Relaxed structures from a DFT study of these cases:
- a Se vacancy with added F near the interface of amorphous HfO2 on monolayer WSe2
- a Se vacancy near the interface of amorphous HfO2 on monolayer WSe2

They can include metastable forms and reference structures, such as a clean host or a free molecule. Learned potentials proposed many of the starting structures, and made any amorphous part.

A periodic cell (FH8Hf50O104Se31W16, net moment 1 μB), relaxed in r2SCAN+rVV10:
210
Lattice="13.1978 0 0 0 11.4296 0 0 0 20.1295" pbc="T T T"
Se 5.349 0.658 1.391
Se 8.678 0.61 1.51
Se 6.976 3.487 1.494
Se 10.35 3.488 1.547
Se 5.317 6.356 1.55
Se 8.668 6.38 1.546
Se 7.044 9.254 1.529
Se 2.062 0.602 1.614
Se 11.978 0.64 1.587
Se 0.417 3.494 1.587
Se 3.703 3.461 1.566
Se 2.056 6.35 1.604
Se 11.983 6.35 1.588
Se 0.419 9.21 1.621
Se 10.343 9.211 1.576
Se 3.666 9.276 1.604
W 5.357 2.433 3.136
W 6.919 11.19 3.121
W 2.075 2.514 3.247
W 8.644 2.531 3.158
W 3.711 5.373 3.237
W 6.998 5.393 3.174
W 10.313 5.392 3.216
W 5.36 8.309 3.176
W 8.664 8.294 3.219
W 10.316 11.11 3.235
W 3.858 11.212 3.212
W 11.967 2.539 3.255
W 0.405 5.399 3.264
W 2.07 8.237 3.279
W 11.966 8.249 3.268
W 0.388 11.124 3.295
Se 8.576 0.647 4.826
Se 6.979 3.432 4.797
Se 8.631 6.349 4.85
Se 5.371 6.377 4.823
Se 6.966 9.324 4.838
Se 2.162 0.623 4.911
Se 11.932 0.653 4.943
Se 3.776 3.392 4.876
Se 0.421 3.487 4.922
Se 10.261 3.484 4.873
Se 2.072 6.323 4.922
Se 11.937 6.33 4.929
Se 0.418 9.2 4.944
Se 10.292 9.218 4.919
Se 3.783 9.299 4.881
F 5.984 0.826 6.2
H 5.759 6.707 7.079
O 5.458 3.473 7.263
H 2.736 5.614 7.358
H 8.492 7.019 7.352
H 0.381 0.366 7.552
O 3.504 6.09 7.701
O 0.143 10.86 7.685
O 0.936 2.096 7.773
O 10.983 2.519 7.827
O 6.105 6.339 7.904
Hf 5.969 1.661 7.967
O 8.4 7.731 7.999
O 2.829 9.393 8.181
O 4.002 0.972 8.3
O 7.994 1.355 8.479
O 13.101 5.06 8.474
Hf 12.688 3.183 8.641
O 1.043 7.689 8.551
Hf 5.016 4.687 8.742
O 11.939 8.657 8.915
O 10.681 6.408 9.035
O 6.011 11.164 9.017
Hf 2.398 1.91 9.091
O 3.156 3.817 9.133
Hf 3 7.534 9.124
Hf 0.654 9.667 9.117
Hf 10.01 8.275 9.325
Hf 4.059 10.507 9.291
Hf 9.915 2.025 9.351
O 4.995 8.53 9.35
Hf 6.826 7.5 9.487
O 8.78 3.755 9.608
Hf 12.737 6.705 9.566
O 5.81 2.959 9.712
O 9.88 11.219 9.729
O 2.078 11.409 9.799
O 8.112 9.212 9.86
Hf 7.804 11.246 9.893
O 0.842 2.948 10.247
O 6.502 5.531 10.194
O 4.053 6.033 10.242
O 11.758 1.359 10.279
O 11.314 3.669 10.34
Hf 9.916 5.194 10.608
O 1.617 6.258 10.61
O 2.256 9.051 10.619
O 8.801 7.047 10.741
O 13.055 10.591 10.932
Hf 7.276 3.319 10.999
Hf 2.371 4.388 11.002
O 8.379 1.455 11.116
O 3.165 2.116 11.128
O 13.117 8.043 11.201
O 10.494 8.991 11.231
Hf 11.164 11.123 11.349
O 11.572 6.087 11.405
O 4.254 10.776 11.367
O 6.382 7.861 11.591
O 7.057 10.503 11.704
Hf 12.636 2.674 11.818
Hf 1.701 11.021 11.835
Hf 5.23 6.075 11.896
O 8.867 4.348 12.127
Hf 1.714 7.757 12.135
Hf 8.442 8.759 12.076
O 6.282 1.92 12.314
Hf 4.379 1.302 12.428
O 0.88 4.261 12.398
O 3.761 4.681 12.404
O 6.336 4.454 12.515
O 3.809 7.814 12.467
Hf 5.265 9.381 12.6
O 0.755 1.262 12.669
O 11.253 1.258 12.748
Hf 11.691 7.669 12.662
O 9.369 10.675 12.886
Hf 7.636 0.534 13.128
O 1.362 9.518 13.169
O 2.944 0.179 13.372
O 11.789 3.723 13.369
O 9.736 8.062 13.52
O 0.44 7.126 13.626
O 5.597 11.306 13.625
O 7.14 8.944 13.717
O 11.903 9.543 13.68
O 8.558 2.254 13.821
Hf 7.848 4.229 13.916
O 3.686 2.483 14.002
Hf 0.046 5.064 14.148
O 7.982 6.232 14.093
O 5.221 6.311 14.069
O 11.444 6.207 14.166
Hf 10.533 2.406 14.262
Hf 4.27 4.367 14.434
Hf 1.869 1.54 14.47
O 2.662 5.605 14.604
O 4.784 9.008 14.626
Hf 10.222 10.032 14.786
O 0.696 3.146 14.859
O 6.233 3.879 15.073
Hf 6.633 7.533 15.078
Hf 0.334 9.404 15.058
O 7.707 11.348 15.118
O 9.604 4.268 15.157
Hf 9.751 6.494 15.162
O 10.231 0.651 15.311
Hf 3.486 7.3 15.261
O 1.205 11.247 15.451
Hf 5.631 10.732 15.551
O 2.052 8.606 15.799
O 10.156 8.349 15.951
O 11.507 2.6 16.116
O 11.923 10.293 16.056
O 13.148 5.196 16.18
O 7.941 6.835 16.438
O 5.184 7.117 16.412
O 2.287 2.078 16.491
O 4.217 3.996 16.541
O 6.068 1.138 16.635
O 6.686 9.334 16.571
O 4.009 11.068 16.803
Hf 8.312 0.777 16.937
O 8.132 2.861 16.889
Hf 0.24 3.224 16.913
O 12.886 8.009 16.856
Hf 11.403 0.577 17.147
Hf 6.193 3.387 17.061
O 10.197 5.846 17.119
O 2.945 6.59 17.088
O 9.607 10.601 17.186
Hf 10.094 3.727 17.267
Hf 1.948 0.142 17.408
O 0.087 1.188 17.614
Hf 10.821 8.909 17.797
Hf 12.374 6.126 17.928
Hf 1.68 8.007 17.851
O 9.97 1.685 18.006
O 6.451 5.127 18.05
Hf 3.213 3.111 18.089
O 11.897 4.101 18.189
Hf 4.74 6.469 18.224
Hf 8.176 6.421 18.313
O 1.393 9.953 18.341
Hf 5.086 0.492 18.411
O 1.419 3.765 18.393
O 7.307 0.046 18.535
Hf 7.099 9.417 18.514
O 8.879 8.356 18.606
O 5.226 2.574 18.657
O 11.743 10.55 18.728
O 3.117 1.118 18.795
O 9.003 4.562 18.943
O 0.809 6.613 18.912
O 6.466 7.49 18.906
H 12.692 10.425 18.92
O 11.289 7.424 18.967
O 3.606 8.066 18.963
O 3.618 4.975 19.15
H 4.127 8.902 19.142
O 5.269 10.062 19.13
H 2.692 5.29 19.208
H 8.437 3.963 19.447

A periodic cell (FH8Hf50O104Se31W16, net moment 1 μB), relaxed in r2SCAN+rVV10:
210
Lattice="13.1978 0 0 0 11.4296 0 0 0 20.1295" pbc="T T T"
Se 5.306 0.641 1.545
Se 8.691 0.643 1.455
Se 6.905 3.477 1.523
Se 10.289 3.483 1.55
Se 8.61 6.349 1.531
Se 6.995 9.178 1.478
Se 1.98 0.618 1.604
Se 11.936 0.636 1.585
Se 0.354 3.494 1.584
Se 3.626 3.469 1.587
Se 11.926 6.343 1.58
Se 1.989 6.373 1.61
Se 5.252 6.354 1.559
Se 0.358 9.21 1.604
Se 10.291 9.211 1.567
Se 3.6 9.281 1.6
W 7.046 11.096 3.057
W 5.269 2.519 3.215
W 8.594 2.523 3.165
W 3.626 5.385 3.241
W 6.945 5.386 3.182
W 10.256 5.39 3.211
W 5.301 8.315 3.178
W 8.606 8.261 3.194
W 10.26 11.128 3.221
W 3.661 11.172 3.248
W 1.993 2.526 3.264
W 11.902 2.534 3.251
W 0.343 5.396 3.261
W 11.908 8.242 3.253
W 2.011 8.283 3.281
W 0.348 11.11 3.289
F 5.012 0.84 4.549
Se 8.533 0.642 4.845
Se 6.957 3.455 4.829
Se 8.582 6.346 4.848
Se 5.306 6.386 4.815
Se 6.94 9.29 4.826
Se 2.018 0.634 4.946
Se 11.874 0.64 4.932
Se 0.337 3.495 4.928
Se 3.649 3.476 4.91
Se 10.211 3.485 4.872
Se 11.876 6.336 4.922
Se 1.991 6.355 4.915
Se 0.344 9.199 4.948
Se 10.235 9.213 4.89
Se 3.708 9.27 4.911
H 5.81 6.714 7.041
H 2.808 5.706 7.216
O 5.473 3.451 7.283
H 8.504 7.049 7.312
H 0.388 0.381 7.532
O 3.539 6.109 7.705
O 0.151 10.882 7.703
O 0.969 2.105 7.766
O 11.009 2.516 7.831
O 6.131 6.351 7.88
O 8.422 7.732 7.993
Hf 5.987 1.77 8.158
O 2.847 9.402 8.186
O 4.053 0.984 8.265
O 7.991 1.382 8.479
O 13.131 5.066 8.486
O 1.064 7.695 8.547
Hf 12.719 3.191 8.621
Hf 5.008 4.746 8.725
O 11.96 8.662 8.912
O 10.708 6.407 9.037
O 6.054 11.162 8.954
Hf 2.42 1.909 9.078
O 3.192 3.814 9.135
Hf 3.008 7.547 9.128
Hf 0.672 9.678 9.108
Hf 10.034 8.273 9.308
O 5.025 8.544 9.345
Hf 4.096 10.5 9.28
Hf 9.961 2.032 9.363
Hf 6.852 7.497 9.476
O 8.798 3.758 9.613
Hf 12.762 6.713 9.565
O 5.818 2.933 9.742
O 9.897 11.224 9.721
O 2.118 11.413 9.787
O 8.133 9.207 9.853
Hf 7.837 11.235 9.889
O 0.866 2.938 10.235
O 6.504 5.507 10.167
O 4.082 6.05 10.225
O 11.778 1.347 10.286
O 11.328 3.656 10.328
Hf 9.947 5.199 10.606
O 1.646 6.26 10.609
O 2.272 9.054 10.62
O 8.812 7.035 10.726
O 13.081 10.591 10.926
Hf 7.341 3.329 11.037
Hf 2.381 4.383 10.999
O 8.404 1.455 11.107
O 3.197 2.11 11.115
O 13.135 8.04 11.202
O 10.508 8.985 11.219
O 11.597 6.078 11.406
O 4.286 10.778 11.351
Hf 11.187 11.111 11.354
O 6.404 7.851 11.579
O 7.074 10.506 11.687
Hf 12.66 2.66 11.815
Hf 1.729 11.014 11.828
Hf 5.248 6.073 11.896
O 8.889 4.345 12.131
Hf 1.73 7.757 12.139
Hf 8.459 8.748 12.071
O 6.301 1.917 12.302
Hf 4.397 1.303 12.433
O 0.897 4.252 12.387
O 3.783 4.677 12.39
O 3.832 7.813 12.449
O 6.37 4.459 12.508
Hf 5.284 9.376 12.595
O 11.275 1.246 12.749
O 0.779 1.256 12.657
Hf 11.708 7.667 12.665
O 9.38 10.67 12.878
Hf 7.649 0.525 13.13
O 1.379 9.517 13.164
O 2.965 0.174 13.367
O 11.802 3.718 13.352
O 9.749 8.052 13.506
O 0.449 7.121 13.62
O 5.613 11.301 13.618
O 7.152 8.94 13.704
O 11.914 9.544 13.667
O 8.565 2.255 13.802
Hf 7.858 4.23 13.942
O 3.696 2.485 13.996
Hf 0.056 5.061 14.141
O 7.99 6.232 14.092
O 5.231 6.308 14.059
O 11.455 6.203 14.16
Hf 10.544 2.408 14.253
Hf 4.268 4.37 14.441
Hf 1.881 1.535 14.472
O 2.663 5.611 14.585
O 4.796 9.005 14.619
O 0.705 3.139 14.844
Hf 10.232 10.042 14.787
O 6.233 3.881 15.068
O 9.618 4.266 15.143
Hf 6.642 7.537 15.085
Hf 0.34 9.405 15.06
O 7.714 11.345 15.112
Hf 9.761 6.497 15.16
O 10.231 0.657 15.298
Hf 3.494 7.301 15.26
O 1.218 11.246 15.446
Hf 5.633 10.732 15.556
O 2.065 8.61 15.788
O 10.164 8.354 15.941
O 11.932 10.308 16.038
O 11.514 2.6 16.103
O 13.16 5.192 16.164
O 7.95 6.832 16.437
O 5.19 7.103 16.403
O 2.294 2.08 16.486
O 4.219 3.993 16.537
O 6.071 1.137 16.63
O 6.682 9.337 16.579
O 12.896 8.015 16.831
O 4.014 11.069 16.804
Hf 8.312 0.779 16.934
O 8.133 2.863 16.862
Hf 0.247 3.222 16.905
Hf 11.405 0.58 17.142
Hf 6.196 3.388 17.063
O 10.21 5.843 17.101
O 2.947 6.586 17.076
O 9.614 10.605 17.162
Hf 10.101 3.728 17.261
Hf 1.949 0.145 17.412
O 0.09 1.189 17.605
Hf 1.685 8.009 17.841
Hf 10.811 8.91 17.798
Hf 12.379 6.127 17.912
O 9.969 1.689 17.992
O 6.451 5.128 18.042
Hf 3.215 3.115 18.095
O 11.905 4.101 18.172
Hf 4.737 6.469 18.224
Hf 8.169 6.423 18.32
O 1.392 9.953 18.327
Hf 5.085 0.497 18.416
O 1.42 3.767 18.383
O 7.31 0.049 18.529
Hf 7.091 9.421 18.538
O 8.875 8.361 18.593
O 5.232 2.574 18.654
O 11.734 10.553 18.713
O 3.119 1.123 18.792
O 9.006 4.564 18.923
O 0.811 6.614 18.889
O 11.289 7.42 18.945
O 6.46 7.488 18.889
O 3.611 8.078 18.931
H 12.674 10.432 18.944
O 3.622 4.973 19.146
H 4.119 8.91 19.145
O 5.264 10.078 19.143
H 2.7 5.291 19.238
H 8.476 3.97 19.471

A periodic cell (FH8Hf50O104Se31W16, net moment 1 μB), relaxed in r2SCAN+rVV10:
210
Lattice="13.1978 0 0 0 11.4296 0 0 0 20.1295" pbc="T T T"
Se 1.881 0.618 1.535
Se 8.583 0.607 1.547
Se 6.898 3.48 1.524
Se 3.553 9.168 1.535
Se 5.223 0.626 1.556
Se 11.86 0.62 1.592
Se 3.616 3.437 1.597
Se 0.318 3.47 1.591
Se 10.254 3.474 1.558
Se 1.955 6.313 1.607
Se 5.226 6.339 1.567
Se 11.887 6.327 1.588
Se 8.578 6.378 1.552
Se 0.303 9.178 1.595
Se 10.235 9.209 1.592
Se 6.947 9.256 1.57
W 3.534 11.063 3.122
W 5.297 2.507 3.22
W 8.57 2.529 3.19
W 3.603 5.347 3.249
W 6.921 5.393 3.189
W 10.221 5.384 3.222
W 5.25 8.296 3.19
W 8.566 8.28 3.241
W 6.908 11.17 3.21
W 1.969 2.489 3.255
W 11.863 2.517 3.259
W 0.307 5.369 3.266
W 1.968 8.232 3.256
W 11.861 8.227 3.262
W 0.303 11.093 3.265
W 10.218 11.111 3.261
F 5.601 0.834 4.563
Se 6.947 3.489 4.843
Se 5.269 6.367 4.825
Se 2.022 0.588 4.908
Se 11.865 0.624 4.941
Se 8.545 0.656 4.896
Se 3.638 3.409 4.908
Se 0.317 3.464 4.925
Se 10.192 3.483 4.891
Se 1.962 6.323 4.915
Se 8.554 6.345 4.865
Se 11.848 6.32 4.931
Se 0.317 9.179 4.929
Se 10.21 9.201 4.929
Se 3.644 9.256 4.886
Se 6.875 9.268 4.878
H 5.81 6.72 7.046
H 2.831 5.727 7.184
O 5.479 3.455 7.281
H 8.512 7.048 7.317
H 0.403 0.379 7.521
O 3.549 6.114 7.705
O 0.159 10.884 7.701
O 0.98 2.109 7.764
O 11.018 2.517 7.831
O 6.142 6.353 7.88
O 8.43 7.735 7.993
Hf 5.997 1.771 8.152
O 2.857 9.406 8.185
O 4.063 0.987 8.261
O 8.002 1.385 8.478
O 13.138 5.069 8.487
O 1.072 7.699 8.546
Hf 12.73 3.193 8.619
Hf 5.016 4.748 8.724
O 11.968 8.666 8.911
O 10.716 6.411 9.036
O 6.064 11.166 8.952
Hf 2.43 1.912 9.076
O 3.202 3.818 9.138
Hf 3.017 7.551 9.124
Hf 0.681 9.682 9.107
Hf 10.042 8.277 9.309
O 5.036 8.55 9.344
Hf 4.106 10.504 9.279
Hf 9.97 2.036 9.365
Hf 6.861 7.501 9.476
O 8.807 3.763 9.612
Hf 12.771 6.717 9.564
O 5.828 2.934 9.738
O 9.906 11.229 9.723
O 2.127 11.417 9.784
O 8.142 9.211 9.852
Hf 7.846 11.239 9.889
O 0.875 2.941 10.234
O 6.514 5.507 10.167
O 4.093 6.059 10.222
O 11.787 1.351 10.289
O 11.336 3.659 10.327
Hf 9.956 5.203 10.606
O 1.655 6.264 10.61
O 2.282 9.059 10.619
O 8.82 7.04 10.726
O 13.09 10.596 10.926
Hf 7.348 3.335 11.034
Hf 2.388 4.387 10.999
O 8.413 1.461 11.107
O 3.205 2.109 11.114
O 13.144 8.045 11.2
O 10.516 8.99 11.219
O 11.606 6.082 11.406
O 4.296 10.782 11.351
Hf 11.197 11.115 11.356
O 6.413 7.855 11.579
O 7.084 10.51 11.687
Hf 12.668 2.664 11.815
Hf 1.738 11.021 11.826
Hf 5.256 6.077 11.895
O 8.898 4.348 12.13
Hf 1.739 7.763 12.137
Hf 8.469 8.752 12.07
O 6.31 1.922 12.302
Hf 4.407 1.306 12.432
O 0.906 4.254 12.387
O 3.794 4.678 12.386
O 6.38 4.464 12.508
O 3.84 7.817 12.452
Hf 5.293 9.38 12.595
O 0.788 1.261 12.658
Hf 11.718 7.671 12.664
O 11.284 1.25 12.751
O 9.389 10.675 12.879
Hf 7.659 0.531 13.129
O 1.386 9.523 13.162
O 2.974 0.178 13.367
O 11.812 3.723 13.352
O 9.758 8.055 13.505
O 0.459 7.125 13.617
O 5.623 11.306 13.618
O 7.162 8.944 13.704
O 11.922 9.549 13.666
O 8.575 2.26 13.803
Hf 7.868 4.234 13.941
O 3.706 2.488 13.995
Hf 0.067 5.066 14.141
O 8 6.236 14.095
O 5.241 6.311 14.057
O 11.465 6.208 14.161
Hf 10.555 2.414 14.255
Hf 4.28 4.372 14.438
Hf 1.892 1.54 14.472
O 2.674 5.612 14.579
O 4.808 9.009 14.619
O 0.715 3.143 14.846
Hf 10.24 10.05 14.788
O 6.244 3.884 15.067
O 9.628 4.272 15.144
Hf 6.652 7.541 15.083
Hf 0.349 9.413 15.057
O 7.725 11.347 15.112
Hf 9.772 6.504 15.16
O 10.237 0.667 15.303
Hf 3.503 7.301 15.256
O 1.231 11.252 15.448
Hf 5.643 10.738 15.555
O 2.073 8.61 15.779
O 10.173 8.361 15.94
O 11.943 10.319 16.035
O 11.524 2.607 16.105
O 13.172 5.199 16.165
O 7.961 6.845 16.439
O 5.202 7.104 16.4
O 2.305 2.087 16.486
O 4.232 4 16.537
O 6.084 1.145 16.628
O 6.688 9.342 16.584
O 12.902 8.023 16.827
O 4.027 11.077 16.804
Hf 8.325 0.786 16.931
O 8.145 2.871 16.865
Hf 0.259 3.229 16.906
Hf 11.416 0.587 17.144
Hf 6.208 3.395 17.063
O 10.222 5.85 17.1
O 2.954 6.581 17.069
O 9.626 10.612 17.162
Hf 10.112 3.736 17.263
Hf 1.959 0.153 17.415
O 0.101 1.196 17.607
Hf 1.696 8.014 17.83
Hf 10.821 8.917 17.797
Hf 12.388 6.135 17.912
O 9.98 1.696 17.995
O 6.465 5.138 18.04
Hf 3.227 3.122 18.096
O 11.915 4.109 18.173
Hf 4.748 6.473 18.219
Hf 8.178 6.434 18.322
O 1.404 9.957 18.322
Hf 5.099 0.506 18.414
O 1.432 3.773 18.385
O 7.323 0.055 18.527
Hf 7.097 9.429 18.538
O 8.883 8.373 18.599
O 5.246 2.582 18.655
O 11.744 10.558 18.714
O 3.134 1.13 18.793
O 9.019 4.579 18.927
O 0.821 6.625 18.886
O 11.297 7.428 18.945
O 6.469 7.496 18.904
O 3.632 8.1 18.882
H 12.683 10.436 18.948
O 3.636 4.978 19.148
H 4.138 8.93 19.112
H 2.714 5.294 19.246
O 5.274 10.09 19.15
H 8.491 3.985 19.477

A periodic cell (FH8Hf50O104Se31W16, net moment 1 μB), relaxed in r2SCAN+rVV10:
210
Lattice="13.1978 0 0 0 11.4296 0 0 0 20.1295" pbc="T T T"
Se 6.958 3.475 1.438
Se 3.523 3.445 1.516
Se 5.221 6.312 1.534
Se 8.597 6.343 1.526
Se 6.955 9.197 1.547
Se 1.952 0.544 1.621
Se 8.576 0.549 1.558
Se 5.245 0.633 1.55
Se 11.878 0.573 1.628
Se 0.308 3.422 1.599
Se 10.259 3.421 1.562
Se 1.935 6.319 1.594
Se 11.887 6.298 1.587
Se 0.309 9.164 1.618
Se 3.56 9.206 1.59
Se 10.25 9.179 1.599
W 5.266 2.605 3.071
W 6.931 5.352 3.145
W 8.554 2.485 3.176
W 3.582 5.327 3.207
W 10.219 5.343 3.213
W 5.26 8.245 3.178
W 8.576 8.222 3.227
W 6.879 11.074 3.201
W 1.972 2.462 3.263
W 11.861 2.48 3.276
W 0.307 5.338 3.26
W 1.964 8.21 3.277
W 11.867 8.192 3.274
W 0.321 11.052 3.314
W 3.653 11.065 3.25
W 10.205 11.068 3.28
F 5.284 0.245 4.539
Se 6.901 3.425 4.795
Se 5.271 6.305 4.793
Se 8.544 6.285 4.85
Se 8.484 0.615 4.892
Se 0.317 3.437 4.93
Se 3.663 3.39 4.868
Se 10.171 3.442 4.885
Se 1.965 6.278 4.907
Se 11.843 6.274 4.928
Se 3.653 9.166 4.912
Se 6.898 9.177 4.869
Se 10.203 9.151 4.935
Se 2.033 0.573 4.951
Se 11.85 0.589 4.963
Se 0.315 9.135 4.963
H 5.805 6.726 7.037
H 2.828 5.733 7.183
O 5.48 3.459 7.28
H 8.512 7.043 7.316
H 0.4 0.386 7.533
O 3.547 6.122 7.701
O 0.158 10.887 7.701
O 0.977 2.109 7.766
O 11.017 2.523 7.83
O 6.136 6.363 7.872
O 8.431 7.734 7.989
Hf 5.996 1.779 8.156
O 2.856 9.412 8.183
O 4.062 0.993 8.262
O 8.001 1.392 8.479
O 13.138 5.073 8.485
O 1.071 7.703 8.545
Hf 12.728 3.197 8.619
Hf 5.014 4.755 8.718
O 11.967 8.669 8.909
O 10.716 6.413 9.035
O 6.062 11.172 8.952
Hf 2.43 1.918 9.077
O 3.2 3.824 9.135
Hf 3.015 7.556 9.124
Hf 0.679 9.685 9.108
Hf 10.042 8.279 9.305
O 5.034 8.554 9.342
Hf 4.104 10.51 9.278
Hf 9.97 2.042 9.364
Hf 6.859 7.506 9.47
O 8.806 3.769 9.611
Hf 12.77 6.72 9.563
O 5.826 2.944 9.739
O 9.906 11.236 9.721
O 8.142 9.216 9.846
O 2.126 11.422 9.784
Hf 7.846 11.244 9.887
O 0.875 2.948 10.234
O 6.512 5.517 10.161
O 4.089 6.061 10.221
O 11.788 1.357 10.285
O 11.336 3.665 10.327
Hf 9.956 5.208 10.606
O 1.654 6.269 10.609
O 2.281 9.064 10.617
O 8.82 7.045 10.724
O 13.09 10.601 10.925
Hf 7.349 3.339 11.034
Hf 2.39 4.392 10.998
O 8.412 1.465 11.107
O 3.205 2.117 11.114
O 13.144 8.051 11.198
O 10.515 8.995 11.215
O 4.294 10.788 11.349
O 11.607 6.088 11.404
Hf 11.196 11.121 11.353
O 6.412 7.861 11.575
O 7.083 10.515 11.684
Hf 12.669 2.67 11.814
Hf 1.738 11.026 11.826
Hf 5.255 6.082 11.893
O 8.899 4.353 12.13
Hf 1.738 7.768 12.136
Hf 8.468 8.756 12.067
O 6.309 1.929 12.301
Hf 4.406 1.312 12.432
O 0.906 4.261 12.386
O 3.793 4.685 12.387
O 3.84 7.822 12.448
O 6.381 4.472 12.505
Hf 5.293 9.385 12.592
O 0.787 1.266 12.658
O 11.283 1.257 12.748
Hf 11.717 7.677 12.662
O 9.388 10.68 12.875
Hf 7.658 0.536 13.126
O 1.386 9.528 13.161
O 2.974 0.183 13.367
O 11.812 3.728 13.351
O 9.758 8.06 13.501
O 0.458 7.131 13.616
O 5.622 11.311 13.615
O 7.161 8.948 13.701
O 11.921 9.555 13.665
O 8.574 2.265 13.802
Hf 7.866 4.239 13.941
O 3.704 2.494 13.995
Hf 0.066 5.071 14.14
O 8 6.241 14.091
O 5.24 6.317 14.057
O 11.465 6.214 14.158
Hf 10.553 2.419 14.252
Hf 4.276 4.379 14.441
Hf 1.89 1.544 14.472
O 2.673 5.621 14.582
O 4.806 9.015 14.616
O 0.716 3.149 14.844
Hf 10.238 10.054 14.785
O 6.242 3.893 15.068
O 9.627 4.277 15.143
Hf 6.652 7.545 15.081
Hf 0.347 9.416 15.056
O 7.723 11.355 15.109
Hf 9.771 6.509 15.157
O 10.238 0.67 15.298
Hf 3.504 7.312 15.255
O 1.225 11.256 15.446
Hf 5.642 10.744 15.552
O 2.072 8.62 15.781
O 10.169 8.366 15.937
O 11.939 10.32 16.036
O 11.523 2.611 16.102
O 13.171 5.203 16.163
O 7.96 6.845 16.436
O 5.202 7.116 16.401
O 2.302 2.089 16.488
O 4.227 3.995 16.536
O 6.08 1.146 16.628
O 6.694 9.348 16.575
O 12.901 8.027 16.824
O 4.022 11.079 16.802
Hf 8.32 0.791 16.931
O 8.14 2.875 16.861
Hf 0.257 3.232 16.904
Hf 11.413 0.592 17.141
Hf 6.203 3.399 17.065
O 10.223 5.856 17.098
O 2.959 6.598 17.07
O 9.621 10.616 17.16
Hf 10.109 3.74 17.26
Hf 1.955 0.155 17.413
O 0.097 1.199 17.606
Hf 1.694 8.021 17.833
Hf 10.823 8.921 17.792
Hf 12.387 6.138 17.91
O 9.976 1.701 17.991
O 6.46 5.142 18.04
Hf 3.223 3.122 18.1
O 11.913 4.112 18.17
Hf 4.749 6.487 18.223
Hf 8.179 6.435 18.319
O 1.396 9.962 18.326
Hf 5.093 0.502 18.414
O 1.428 3.776 18.384
O 7.319 0.06 18.527
Hf 7.105 9.434 18.529
O 8.887 8.373 18.595
O 5.241 2.58 18.656
O 11.739 10.564 18.712
O 3.127 1.127 18.795
O 9.021 4.58 18.922
O 0.822 6.626 18.881
O 11.303 7.436 18.945
O 6.474 7.503 18.898
O 3.621 8.098 18.916
H 12.679 10.443 18.945
O 3.633 4.989 19.129
H 4.133 8.929 19.132
O 5.277 10.082 19.138
H 2.71 5.303 19.222
H 8.493 3.993 19.481
